Relaxed structures: P4/mbm Mo3B2(100) on P-421m BaSe3(100)

5 cells of Mo3B2(100) on 3 of BaSe3(100), with [01-2] along [01-1]; the film is strained by +2.2% and −3.9% in the plane and +0.7% along its normal. The learned potential PET-MAD placed the film on the substrate, for up to three pairs of terminations. DFT then relaxed up to 6 Å on each side of the interface, with the rest of the substrate held and the rest of the film rigid, and the same atoms of each slab alone.

The interface (40 B, 21 Ba, 60 Mo and 63 Se atoms), relaxed in r2SCAN+rVV10:
184
Lattice="4.2286 7.3075 0 -8.4572 7.3075 0 0 0 51.2" pbc="T T F"
Se -2.121 2.006 6.774
Se -6.35 9.313 6.774
Se -2.121 9.313 6.774
Se -3.45 3.45 8.072
Se 0.779 3.45 8.072
Se -3.45 10.758 8.072
Ba 0.023 0.088 8.475
Ba -4.206 7.395 8.475
Ba 0.023 7.395 8.475
Se -2.149 4.957 9.468
Se 2.08 4.957 9.468
Se -2.149 12.264 9.468
Se -6.284 8.767 10.554
Se -2.055 8.767 10.554
Se 2.173 8.767 10.554
Ba -4.212 3.712 11.869
Ba 0.017 3.712 11.869
Ba -4.212 11.02 11.869
Se -4.962 7.349 11.951
Se -0.733 7.349 11.951
Se 3.495 7.349 11.951
Se -6.285 5.91 13.295
Se -2.056 5.91 13.295
Se 2.172 5.91 13.295
Se -2.172 2.256 14.154
Se -6.401 9.564 14.154
Se -2.172 9.564 14.154
Ba 0 0 15.551
Se -3.504 3.654 15.551
Se 0.724 3.654 15.551
Ba -4.229 7.308 15.551
Ba 0 7.307 15.551
Se -3.504 10.961 15.551
Se -2.172 5.051 16.949
Se 2.056 5.051 16.949
Se -2.172 12.359 16.949
Se -6.285 8.705 17.808
Se -2.056 8.705 17.808
Se 2.172 8.705 17.808
Ba -4.229 3.654 19.205
Ba 0 3.654 19.205
Se -4.953 7.308 19.205
Se -0.724 7.307 19.205
Se 3.504 7.307 19.205
Ba -4.229 10.961 19.205
Se -6.285 5.91 20.603
Se -2.056 5.91 20.603
Se 2.172 5.91 20.603
Se -2.172 2.256 21.461
Se -6.401 9.564 21.461
Se -2.172 9.564 21.461
Ba 0 0 22.859
Se -3.504 3.654 22.859
Se 0.724 3.654 22.859
Ba -4.229 7.308 22.859
Ba 0 7.307 22.859
Se -3.504 10.961 22.859
Se -2.172 5.051 24.256
Se 2.056 5.051 24.256
Se -2.172 12.359 24.256
Se -6.285 8.705 25.115
Se -2.056 8.705 25.115
Se 2.172 8.705 25.115
Se -0.776 7.219 26.4
Se -4.974 7.285 26.471
Se 3.499 7.297 26.488
Ba -0.004 3.581 26.6
Ba 0.008 10.942 26.565
Ba -4.232 10.955 26.565
Se -2.03 5.847 27.943
Se -6.202 5.894 28.023
Se 2.258 5.901 27.995
Se -6.394 9.992 28.922
Se -2.082 2.688 28.966
Se -2.158 10.173 28.96
Ba -0.069 7.912 29.474
Ba -4.188 7.96 29.68
Ba 0.001 0.492 29.856
Se -3.923 11.826 31.945
Se -2.101 5.99 31.963
Se 1.364 6.614 32.014
Se 0.314 9.904 32.042
Se -5.742 6.547 32.26
Se -6.775 9.736 32.27
Mo 2.088 8.618 33.532
Mo -2.899 4.201 33.637
Mo 2.997 5.706 33.632
Mo -3.711 7.179 33.611
Mo -4.622 10.052 33.619
B -1.68 6.133 33.939
B -3.418 11.961 33.924
B -0.131 0.269 34
B -0.961 3.175 34.01
B -2.653 9.036 33.973
Mo -6.366 8.077 34.23
Mo 1.308 3.683 34.389
Mo -5.431 5.25 34.424
Mo -0.367 9.582 34.438
Mo 0.533 6.659 34.464
B -3.067 5.791 35.191
B 2.831 7.242 35.249
B -4.763 11.586 35.191
B -2.234 2.846 35.269
B -3.927 8.694 35.252
Mo -0.138 1.815 35.627
Mo -0.883 4.753 35.61
Mo -1.732 7.683 35.628
Mo -2.561 10.594 35.595
Mo -3.464 13.509 35.622
Mo 1.988 5.483 36.448
Mo -4.795 6.924 36.419
Mo 1.107 8.396 36.435
Mo -5.655 9.859 36.414
Mo -3.924 4.012 36.454
B -6.855 7.97 36.824
B 0.75 3.591 36.85
B -0.092 6.509 36.869
B -0.944 9.437 36.867
B -1.786 12.353 36.851
Mo -2.417 5.964 37.522
Mo 3.51 7.386 37.539
Mo -3.254 8.868 37.531
Mo -4.106 11.764 37.521
Mo -1.57 3.03 37.558
B 2.07 3.926 38.179
B -4.697 5.395 38.181
B 1.221 6.856 38.182
B -5.54 8.309 38.168
B 0.372 9.771 38.19
Mo 0.796 2.029 38.587
Mo -0.059 4.954 38.6
Mo -6.811 6.413 38.584
Mo -0.903 7.877 38.612
Mo -1.738 10.804 38.588
Mo -2.997 4.222 39.507
Mo 2.923 5.684 39.507
Mo -3.843 7.145 39.507
Mo 2.077 8.607 39.507
Mo -4.688 10.068 39.507
B -0.044 0.264 39.883
B -0.89 3.187 39.883
B -1.736 6.11 39.883
B -2.581 9.033 39.883
B -3.427 11.956 39.883
Mo 1.398 3.751 40.515
Mo -5.367 5.213 40.515
Mo 0.553 6.674 40.515
Mo -6.213 8.136 40.515
Mo -0.293 9.597 40.515
B -2.214 2.858 41.226
B -3.06 5.781 41.226
B 2.86 7.243 41.226
B -3.906 8.704 41.226
B -4.751 11.627 41.226
Mo -0.146 1.807 41.638
Mo -0.992 4.73 41.638
Mo -1.838 7.653 41.638
Mo -2.683 10.576 41.638
Mo -3.529 13.499 41.638
Mo -3.875 4.02 42.464
Mo 2.045 5.482 42.464
Mo -4.721 6.943 42.464
Mo 1.199 8.405 42.464
Mo -5.567 9.866 42.464
B 0.735 3.581 42.815
B -0.111 6.504 42.815
B -6.877 7.965 42.815
B -0.957 9.427 42.815
B -1.803 12.35 42.815
Mo -1.562 3.003 43.654
Mo -2.408 5.926 43.654
Mo 3.513 7.387 43.654
Mo -3.253 8.849 43.654
Mo -4.099 11.772 43.654
B 1.999 3.917 44.069
B -4.767 5.379 44.069
B 1.153 6.84 44.069
B -5.612 8.302 44.069
B 0.308 9.764 44.069
Mo 0.908 2.051 44.41
Mo 0.063 4.974 44.41
Mo -6.703 6.436 44.41
Mo -0.783 7.897 44.41
Mo -1.629 10.82 44.41

The strained slab of P4/mbm Mo3B2(100) alone (40 B and 60 Mo atoms), relaxed in r2SCAN+rVV10:
100
Lattice="4.2286 7.3075 0 -8.4572 7.3075 0 0 0 24" pbc="T T F"
Mo -2.909 4.238 6.644
Mo 3.012 5.699 6.644
Mo -3.754 7.161 6.644
Mo 2.166 8.622 6.644
Mo -4.6 10.084 6.644
B -0.085 0.259 6.966
B -0.93 3.182 6.966
B -1.776 6.105 6.966
B -2.622 9.028 6.966
B -3.467 11.951 6.966
Mo 1.382 3.734 7.355
Mo -5.384 5.195 7.355
Mo 0.536 6.657 7.355
Mo -6.23 8.118 7.355
Mo -0.31 9.58 7.355
B -2.202 2.859 8.219
B -3.048 5.782 8.219
B 2.872 7.244 8.219
B -3.894 8.705 8.219
B -4.739 11.628 8.219
Mo -0.012 1.838 8.593
Mo -0.858 4.762 8.593
Mo -1.703 7.685 8.593
Mo -2.549 10.608 8.593
Mo -3.395 13.531 8.593
Mo -3.936 4.015 9.388
Mo 1.984 5.476 9.388
Mo -4.782 6.938 9.388
Mo 1.138 8.399 9.388
Mo -5.628 9.861 9.388
B 0.77 3.594 9.827
B -0.076 6.517 9.827
B -6.841 7.979 9.827
B -0.921 9.441 9.827
B -1.767 12.363 9.827
Mo -1.543 3.026 10.501
Mo -2.389 5.95 10.501
Mo 3.531 7.411 10.501
Mo -3.235 8.873 10.501
Mo -4.081 11.796 10.501
B 2.095 3.935 11.144
B -4.67 5.396 11.144
B 1.25 6.858 11.144
B -5.516 8.319 11.144
B 0.404 9.781 11.144
Mo 0.821 2.044 11.564
Mo -0.024 4.967 11.564
Mo -6.79 6.429 11.564
Mo -0.87 7.89 11.564
Mo -1.716 10.814 11.564
Mo -2.975 4.234 12.47
Mo 2.945 5.695 12.47
Mo -3.821 7.157 12.47
Mo 2.099 8.618 12.47
Mo -4.667 10.08 12.47
B -0.022 0.276 12.846
B -0.868 3.199 12.846
B -1.714 6.122 12.846
B -2.559 9.045 12.846
B -3.405 11.968 12.846
Mo 1.42 3.763 13.478
Mo -5.346 5.224 13.478
Mo 0.575 6.686 13.478
Mo -6.191 8.147 13.478
Mo -0.271 9.609 13.478
B -2.192 2.869 14.189
B -3.038 5.792 14.189
B 2.882 7.254 14.189
B -3.884 8.715 14.189
B -4.729 11.638 14.189
Mo -0.124 1.819 14.601
Mo -0.97 4.742 14.601
Mo -1.816 7.665 14.601
Mo -2.661 10.588 14.601
Mo -3.507 13.511 14.601
Mo -3.853 4.031 15.427
Mo 2.067 5.493 15.427
Mo -4.699 6.955 15.427
Mo 1.221 8.416 15.427
Mo -5.545 9.877 15.427
B 0.756 3.592 15.778
B -0.089 6.515 15.778
B -6.855 7.976 15.778
B -0.935 9.438 15.778
B -1.781 12.361 15.778
Mo -1.54 3.014 16.617
Mo -2.386 5.937 16.617
Mo 3.534 7.399 16.617
Mo -3.231 8.86 16.617
Mo -4.077 11.783 16.617
B 2.021 3.929 17.032
B -4.745 5.39 17.032
B 1.175 6.852 17.032
B -5.59 8.313 17.032
B 0.33 9.775 17.032
Mo 0.93 2.062 17.374
Mo 0.084 4.985 17.374
Mo -6.681 6.447 17.374
Mo -0.761 7.908 17.374
Mo -1.607 10.831 17.374

The interface (40 B, 21 Ba, 60 Mo and 63 Se atoms), relaxed in r2SCAN+rVV10:
184
Lattice="4.2286 7.3075 0 -8.4572 7.3075 0 0 0 51.2" pbc="T T F"
Se -2.121 2.006 6.63
Se -6.35 9.313 6.63
Se -2.121 9.313 6.63
Se -3.45 3.45 7.928
Se 0.779 3.45 7.928
Se -3.45 10.758 7.928
Ba 0.023 0.088 8.331
Ba -4.206 7.395 8.331
Ba 0.023 7.395 8.331
Se -2.149 4.957 9.324
Se 2.08 4.957 9.324
Se -2.149 12.264 9.324
Se -6.284 8.767 10.41
Se -2.055 8.767 10.41
Se 2.173 8.767 10.41
Ba -4.212 3.712 11.725
Ba 0.017 3.712 11.725
Ba -4.212 11.02 11.725
Se -4.962 7.349 11.807
Se -0.733 7.349 11.807
Se 3.495 7.349 11.807
Se -6.285 5.91 13.151
Se -2.056 5.91 13.151
Se 2.172 5.91 13.151
Se -2.172 2.256 14.01
Se -6.401 9.564 14.01
Se -2.172 9.564 14.01
Ba 0 0 15.407
Se -3.504 3.654 15.407
Se 0.724 3.654 15.407
Ba -4.229 7.308 15.407
Ba 0 7.307 15.407
Se -3.504 10.961 15.407
Se -2.172 5.051 16.805
Se 2.056 5.051 16.805
Se -2.172 12.359 16.805
Se -6.285 8.705 17.664
Se -2.056 8.705 17.664
Se 2.172 8.705 17.664
Ba -4.229 3.654 19.061
Ba 0 3.654 19.061
Se -4.953 7.308 19.061
Se -0.724 7.307 19.061
Se 3.504 7.307 19.061
Ba -4.229 10.961 19.061
Se -6.285 5.91 20.459
Se -2.056 5.91 20.459
Se 2.172 5.91 20.459
Se -2.172 2.256 21.317
Se -6.401 9.564 21.317
Se -2.172 9.564 21.317
Ba 0 0 22.715
Se -3.504 3.654 22.715
Se 0.724 3.654 22.715
Ba -4.229 7.308 22.715
Ba 0 7.307 22.715
Se -3.504 10.961 22.715
Se -2.172 5.051 24.112
Se 2.056 5.051 24.112
Se -2.172 12.359 24.112
Se -6.285 8.705 24.971
Se -2.056 8.705 24.971
Se 2.172 8.705 24.971
Se -0.804 7.171 26.25
Ba 0.071 3.635 26.28
Se -4.972 7.285 26.342
Se 3.533 7.321 26.326
Ba -0.074 10.924 26.423
Ba -4.205 10.883 26.453
Se -2.068 5.762 27.763
Se 2.294 5.854 27.779
Se -6.207 5.877 27.858
Se -2.137 9.901 28.737
Se -6.44 10.013 28.717
Se -2.336 2.882 29.325
Ba -0.064 7.627 29.401
Ba 0.048 0.512 29.566
Ba -4.246 7.889 29.623
Se -4.643 11.009 31.362
Se 0.856 9.913 31.535
Se 2.137 6.648 31.578
Se -1.602 6.107 31.869
Se -0.196 2.984 32.035
Se -6.398 6.266 32.423
Mo 2.549 8.503 33.211
Mo -2.243 4.013 33.315
Mo -4.929 12.938 33.324
Mo -4.114 9.986 33.388
Mo -3.142 7.14 33.454
B -5.27 6.547 34.126
B 1.426 5.062 34.206
B 0.563 7.987 34.197
B -6.173 9.422 34.231
B -0.261 10.917 34.176
Mo 0.127 3.202 34.494
Mo -0.738 6.114 34.472
Mo -7.56 7.559 34.474
Mo -1.612 9.031 34.518
Mo -2.464 11.932 34.487
Mo 2.219 6.833 35.344
Mo -5.378 11.223 35.343
Mo -3.672 5.369 35.351
Mo -4.559 8.306 35.408
Mo 1.377 9.758 35.358
B -0.731 1.425 35.656
B -1.556 4.349 35.665
B -2.411 7.258 35.699
B -3.268 10.179 35.712
B -4.123 13.112 35.681
Mo 0.71 4.901 36.43
Mo -6.082 6.352 36.352
Mo -0.142 7.817 36.413
Mo -6.908 9.277 36.423
Mo -0.983 10.735 36.407
B -2.92 3.995 37.099
B 3.003 5.467 37.099
B -3.781 6.907 37.11
B 2.165 8.383 37.097
B -4.615 9.854 37.127
Mo 0.02 0.047 37.445
Mo -0.823 2.964 37.442
Mo -1.662 5.884 37.443
Mo -2.515 8.801 37.447
Mo -3.349 11.741 37.462
Mo 2.129 3.69 38.415
Mo -4.641 5.152 38.403
Mo 1.294 6.62 38.412
Mo -5.495 8.071 38.423
Mo 0.444 9.541 38.418
B 0.87 1.805 38.756
B 0.025 4.727 38.756
B -6.738 6.19 38.752
B -0.817 7.647 38.753
B -1.664 10.57 38.753
Mo -1.42 1.246 39.439
Mo -2.266 4.169 39.439
Mo -3.112 7.092 39.439
Mo -3.957 10.015 39.439
Mo -4.803 12.938 39.439
B 1.37 5.067 40.123
B -5.395 6.529 40.123
B 0.525 7.99 40.123
B -6.241 9.452 40.123
B -0.321 10.913 40.123
Mo 0.078 3.175 40.461
Mo -0.768 6.098 40.461
Mo -7.534 7.559 40.461
Mo -1.614 9.021 40.461
Mo -2.459 11.944 40.461
Mo -2.817 2.462 41.386
Mo -3.663 5.385 41.386
Mo 2.257 6.846 41.386
Mo -4.508 8.308 41.386
Mo -5.354 11.231 41.386
B -0.72 1.423 41.852
B -1.565 4.346 41.852
B -2.411 7.269 41.852
B -3.257 10.193 41.852
B -4.103 13.115 41.852
Mo 0.72 4.908 42.413
Mo -6.045 6.369 42.413
Mo -0.125 7.831 42.413
Mo -6.891 9.292 42.413
Mo -0.971 10.754 42.413
B -2.923 4.013 43.163
B 2.997 5.475 43.163
B -3.769 6.936 43.163
B 2.151 8.398 43.163
B -4.614 9.859 43.163
Mo -0.819 2.966 43.587
Mo -1.664 5.889 43.587
Mo -8.43 7.35 43.587
Mo -2.51 8.812 43.587
Mo -3.356 11.735 43.587
Mo 2.075 3.697 44.279
Mo -4.691 5.158 44.279
Mo 1.23 6.62 44.279
Mo -5.536 8.081 44.279
Mo 0.384 9.543 44.279
B 0.951 1.836 44.581
B 0.105 4.759 44.581
B -6.661 6.22 44.581
B -0.741 7.682 44.581
B -1.587 10.605 44.581

The strained slab of P4/mbm Mo3B2(100) alone (40 B and 60 Mo atoms), relaxed in r2SCAN+rVV10:
100
Lattice="4.2286 7.3075 0 -8.4572 7.3075 0 0 0 25.6" pbc="T T F"
Mo -2.371 4.106 7.21
Mo -3.217 7.029 7.21
Mo 2.703 8.491 7.21
Mo -4.063 9.952 7.21
Mo -4.908 12.875 7.21
B 1.427 5.044 7.943
B -5.339 6.506 7.943
B 0.581 7.968 7.943
B -6.184 9.429 7.943
B -0.264 10.89 7.943
Mo 0.103 3.159 8.252
Mo -0.743 6.082 8.252
Mo -7.509 7.544 8.252
Mo -1.589 9.005 8.252
Mo -2.434 11.928 8.252
Mo -3.678 5.362 9.124
Mo 2.242 6.824 9.124
Mo -4.524 8.286 9.124
Mo 1.396 9.747 9.124
Mo -5.369 11.208 9.124
B -0.717 1.402 9.457
B -1.563 4.325 9.457
B -2.409 7.248 9.457
B -3.255 10.171 9.457
B -4.1 13.094 9.457
Mo 0.703 4.878 10.169
Mo -6.062 6.34 10.169
Mo -0.142 7.801 10.169
Mo -6.908 9.263 10.169
Mo -0.988 10.724 10.169
B -2.925 3.977 10.88
B 2.995 5.439 10.88
B -3.771 6.9 10.88
B 2.149 8.362 10.88
B -4.617 9.823 10.88
Mo -0.823 2.947 11.22
Mo -1.669 5.87 11.22
Mo -8.434 7.331 11.22
Mo -2.515 8.793 11.22
Mo -3.36 11.716 11.22
Mo -4.633 5.133 12.179
Mo 1.287 6.594 12.179
Mo -5.479 8.056 12.179
Mo 0.441 9.517 12.179
Mo -6.325 10.979 12.179
B 0.874 1.787 12.521
B 0.028 4.71 12.521
B -6.738 6.172 12.521
B -0.818 7.633 12.521
B -1.664 10.556 12.521
Mo -1.416 1.23 13.206
Mo -2.262 4.152 13.206
Mo -3.108 7.075 13.206
Mo -3.953 9.998 13.206
Mo -4.799 12.922 13.206
B 1.374 5.051 13.89
B -5.392 6.512 13.89
B 0.529 7.974 13.89
B -6.237 9.435 13.89
B -0.317 10.897 13.89
Mo 0.082 3.158 14.228
Mo -0.764 6.081 14.228
Mo -7.53 7.543 14.228
Mo -1.61 9.004 14.228
Mo -2.456 11.927 14.228
Mo -2.813 2.445 15.153
Mo -3.659 5.368 15.153
Mo 2.261 6.829 15.153
Mo -4.505 8.291 15.153
Mo -5.35 11.214 15.153
B -0.716 1.407 15.62
B -1.562 4.33 15.62
B -2.407 7.253 15.62
B -3.253 10.176 15.62
B -4.099 13.099 15.62
Mo 0.724 4.891 16.18
Mo -6.042 6.353 16.18
Mo -0.121 7.814 16.18
Mo -6.887 9.275 16.18
Mo -0.967 10.737 16.18
B -2.919 3.997 16.93
B 3.001 5.458 16.93
B -3.765 6.92 16.93
B 2.155 8.381 16.93
B -4.61 9.843 16.93
Mo -0.815 2.949 17.354
Mo -1.66 5.872 17.354
Mo -8.426 7.334 17.354
Mo -2.506 8.795 17.354
Mo -3.352 11.718 17.354
Mo 2.079 3.68 18.046
Mo -4.687 5.141 18.046
Mo 1.233 6.603 18.046
Mo -5.532 8.065 18.046
Mo 0.388 9.526 18.046
B 0.954 1.819 18.348
B 0.109 4.742 18.348
B -6.657 6.204 18.348
B -0.737 7.665 18.348
B -1.583 10.588 18.348

The interface (40 B, 21 Ba, 60 Mo and 63 Se atoms), relaxed in r2SCAN+rVV10:
184
Lattice="4.2286 7.3075 0 -8.4572 7.3075 0 0 0 51.2" pbc="T T F"
Se -2.121 2.006 6.753
Se -6.35 9.313 6.753
Se -2.121 9.313 6.753
Se -3.45 3.45 8.052
Se 0.779 3.45 8.052
Se -3.45 10.758 8.052
Ba 0.023 0.088 8.455
Ba -4.206 7.395 8.455
Ba 0.023 7.395 8.455
Se -2.149 4.957 9.448
Se 2.08 4.957 9.448
Se -2.149 12.264 9.448
Se -6.284 8.767 10.534
Se -2.055 8.767 10.534
Se 2.173 8.767 10.534
Ba -4.212 3.712 11.849
Ba 0.017 3.712 11.849
Ba -4.212 11.02 11.849
Se -4.962 7.349 11.93
Se -0.733 7.349 11.93
Se 3.495 7.349 11.93
Se -6.285 5.91 13.275
Se -2.056 5.91 13.275
Se 2.172 5.91 13.275
Se -2.172 2.256 14.134
Se -6.401 9.564 14.134
Se -2.172 9.564 14.134
Ba 0 0 15.531
Se -3.504 3.654 15.531
Se 0.724 3.654 15.531
Ba -4.229 7.308 15.531
Ba 0 7.307 15.531
Se -3.504 10.961 15.531
Se -2.172 5.051 16.928
Se 2.056 5.051 16.928
Se -2.172 12.359 16.928
Se -6.285 8.705 17.787
Se -2.056 8.705 17.787
Se 2.172 8.705 17.787
Ba -4.229 3.654 19.185
Ba 0 3.654 19.185
Se -4.953 7.308 19.185
Se -0.724 7.307 19.185
Se 3.504 7.307 19.185
Ba -4.229 10.961 19.185
Se -6.285 5.91 20.582
Se -2.056 5.91 20.582
Se 2.172 5.91 20.582
Se -2.172 2.256 21.441
Se -6.401 9.564 21.441
Se -2.172 9.564 21.441
Ba 0 0 22.838
Se -3.504 3.654 22.838
Se 0.724 3.654 22.838
Ba -4.229 7.308 22.838
Ba 0 7.307 22.838
Se -3.504 10.961 22.838
Se -2.172 5.051 24.236
Se 2.056 5.051 24.236
Se -2.172 12.359 24.236
Se -6.285 8.705 25.095
Se -2.056 8.705 25.095
Se 2.172 8.705 25.095
Se -4.987 7.238 26.404
Se -0.741 7.236 26.439
Ba -0.041 10.925 26.432
Ba 0.036 3.624 26.493
Se 3.451 7.309 26.516
Ba -4.249 10.905 26.531
Se -6.338 5.9 27.84
Se -2.054 5.859 27.891
Se 2.275 5.772 28.016
Se -2.435 2.358 28.775
Se -6.31 9.972 28.863
Se -2.014 9.716 28.969
Ba 0.069 0.589 29.704
Ba -4.332 7.533 29.73
Ba -0.042 7.302 30.039
Se 0.005 10.69 30.006
Se 0.097 4.118 31.555
Se -2.632 12.906 31.573
Se -3.104 5.308 31.891
Se 2.46 7.868 32.32
Se -4.239 9.409 32.345
B 1.05 4.424 33.255
B -5.832 5.933 33.275
B -0.141 7.324 33.348
B -0.785 10.258 33.34
B -6.816 8.772 33.388
Mo -0.307 2.467 33.544
Mo -1.147 5.447 33.48
Mo -7.988 6.963 33.56
Mo -2.03 8.459 33.594
Mo -2.808 11.26 33.581
Mo -4.07 4.786 34.276
Mo 1.846 6.245 34.399
Mo -4.924 7.734 34.423
Mo 0.997 9.107 34.373
Mo -5.758 10.575 34.399
B -1.986 3.697 34.794
B -2.837 6.653 34.817
B -4.522 12.478 34.824
B 3.108 8.092 34.92
B -3.655 9.566 34.942
Mo 0.297 4.258 35.451
Mo -6.463 5.734 35.471
Mo -0.563 7.179 35.518
Mo -7.334 8.656 35.55
Mo -1.38 10.115 35.522
B -3.333 3.367 36.081
B 2.587 4.826 36.102
B -4.183 6.285 36.098
B 1.733 7.759 36.147
B -5.02 9.224 36.168
Mo -2.097 5.244 36.513
Mo -1.225 2.349 36.571
Mo 3.859 6.706 36.572
Mo -2.898 8.177 36.587
Mo -3.752 11.121 36.571
Mo 1.746 3.08 37.466
Mo -5.03 4.54 37.477
Mo 0.89 5.987 37.464
Mo -5.865 7.448 37.478
Mo 0.064 8.92 37.473
B 0.483 1.175 37.848
B -0.366 4.098 37.829
B -1.212 7.018 37.839
B -2.05 9.945 37.843
B -2.896 12.869 37.842
Mo -2.669 3.538 38.521
Mo -3.514 6.461 38.521
Mo 2.406 7.922 38.521
Mo -4.36 9.384 38.521
Mo -5.206 12.307 38.521
B 0.963 4.436 39.207
B -5.803 5.898 39.207
B 0.117 7.359 39.207
B -6.648 8.821 39.207
B -0.728 10.282 39.207
Mo -0.3 2.548 39.544
Mo -1.145 5.471 39.544
Mo -7.911 6.932 39.544
Mo -1.991 8.394 39.544
Mo -2.837 11.317 39.544
Mo -4.103 4.743 40.498
Mo 1.817 6.204 40.498
Mo -4.949 7.666 40.498
Mo 0.971 9.127 40.498
Mo -5.795 10.589 40.498
B -1.997 3.705 40.818
B -2.842 6.628 40.818
B 3.078 8.089 40.818
B -3.688 9.551 40.818
B -4.534 12.474 40.818
Mo 0.279 4.264 41.536
Mo -6.487 5.725 41.536
Mo -0.567 7.187 41.536
Mo -7.333 8.648 41.536
Mo -1.413 10.11 41.536
B -3.425 3.351 42.282
B 2.495 4.812 42.282
B -4.271 6.274 42.282
B 1.649 7.735 42.282
B -5.117 9.197 42.282
Mo -1.289 2.322 42.581
Mo -2.135 5.245 42.581
Mo 3.785 6.706 42.581
Mo -2.981 8.168 42.581
Mo -3.826 11.091 42.581
Mo 1.666 3.042 43.487
Mo -5.099 4.504 43.487
Mo 0.821 5.965 43.487
Mo -5.945 7.427 43.487
Mo -0.025 8.888 43.487
B 0.38 1.174 43.782
B -0.466 4.097 43.782
B -1.311 7.02 43.782
B -2.157 9.943 43.782
B -3.003 12.866 43.782
Mo -2.582 3.578 44.468
Mo -3.428 6.5 44.468
Mo 2.493 7.962 44.468
Mo -4.273 9.424 44.468
Mo -5.119 12.347 44.468

The strained slab of P4/mbm Mo3B2(100) alone (40 B and 60 Mo atoms), relaxed in r2SCAN+rVV10:
100
Lattice="4.2286 7.3075 0 -8.4572 7.3075 0 0 0 25.6" pbc="T T F"
B 0.902 4.347 7.211
B -5.864 5.809 7.211
B 0.056 7.27 7.211
B -6.71 8.732 7.211
B -0.79 10.193 7.211
Mo -0.212 2.488 7.545
Mo -1.057 5.411 7.545
Mo -7.823 6.872 7.545
Mo -1.903 8.334 7.545
Mo -2.749 11.257 7.545
Mo -4.125 4.686 8.28
Mo 1.796 6.148 8.28
Mo -4.97 7.609 8.28
Mo 0.95 9.071 8.28
Mo -5.816 10.532 8.28
B -2.016 3.635 8.628
B -2.862 6.558 8.628
B 3.058 8.019 8.628
B -3.708 9.481 8.628
B -4.553 12.404 8.628
Mo 0.273 4.198 9.404
Mo -6.493 5.66 9.404
Mo -0.573 7.121 9.404
Mo -7.339 8.583 9.404
Mo -1.419 10.044 9.404
B -3.33 3.305 9.985
B 2.59 4.767 9.985
B -4.175 6.228 9.985
B 1.745 7.69 9.985
B -5.021 9.151 9.985
Mo -1.248 2.258 10.429
Mo -2.094 5.181 10.429
Mo 3.827 6.643 10.429
Mo -2.939 8.104 10.429
Mo -3.785 11.027 10.429
Mo -5.015 4.472 11.359
Mo 0.905 5.934 11.359
Mo -5.861 7.395 11.359
Mo 0.06 8.857 11.359
Mo -6.706 10.318 11.359
B 0.467 1.109 11.715
B -0.378 4.032 11.715
B -1.224 6.955 11.715
B -2.07 9.878 11.715
B -2.916 12.801 11.715
Mo -2.67 3.476 12.401
Mo -3.516 6.399 12.401
Mo 2.404 7.861 12.401
Mo -4.362 9.322 12.401
Mo -5.207 12.245 12.401
B 0.962 4.375 13.086
B -5.804 5.836 13.086
B 0.116 7.298 13.086
B -6.65 8.759 13.086
B -0.73 10.221 13.086
Mo -0.301 2.486 13.424
Mo -1.147 5.409 13.424
Mo -7.913 6.871 13.424
Mo -1.993 8.332 13.424
Mo -2.838 11.255 13.424
Mo -4.105 4.681 14.378
Mo 1.815 6.143 14.378
Mo -4.951 7.604 14.378
Mo 0.969 9.066 14.378
Mo -5.797 10.527 14.378
B -1.998 3.643 14.698
B -2.844 6.566 14.698
B 3.076 8.028 14.698
B -3.69 9.489 14.698
B -4.536 12.412 14.698
Mo 0.277 4.202 15.416
Mo -6.489 5.664 15.416
Mo -0.569 7.125 15.416
Mo -7.335 8.587 15.416
Mo -1.415 10.048 15.416
B -3.427 3.289 16.162
B 2.493 4.751 16.162
B -4.273 6.212 16.162
B 1.647 7.674 16.162
B -5.119 9.135 16.162
Mo -1.291 2.26 16.46
Mo -2.137 5.183 16.46
Mo 3.784 6.645 16.46
Mo -2.982 8.106 16.46
Mo -3.828 11.029 16.46
Mo 1.665 2.981 17.367
Mo -5.101 4.442 17.367
Mo 0.819 5.904 17.367
Mo -5.947 7.365 17.367
Mo -0.027 8.827 17.367
B 0.378 1.113 17.662
B -0.467 4.036 17.662
B -1.313 6.959 17.662
B -2.159 9.882 17.662
B -3.005 12.805 17.662
Mo -2.584 3.516 18.348
Mo -3.429 6.439 18.348
Mo 2.491 7.9 18.348
Mo -4.275 9.362 18.348
Mo -5.121 12.285 18.348
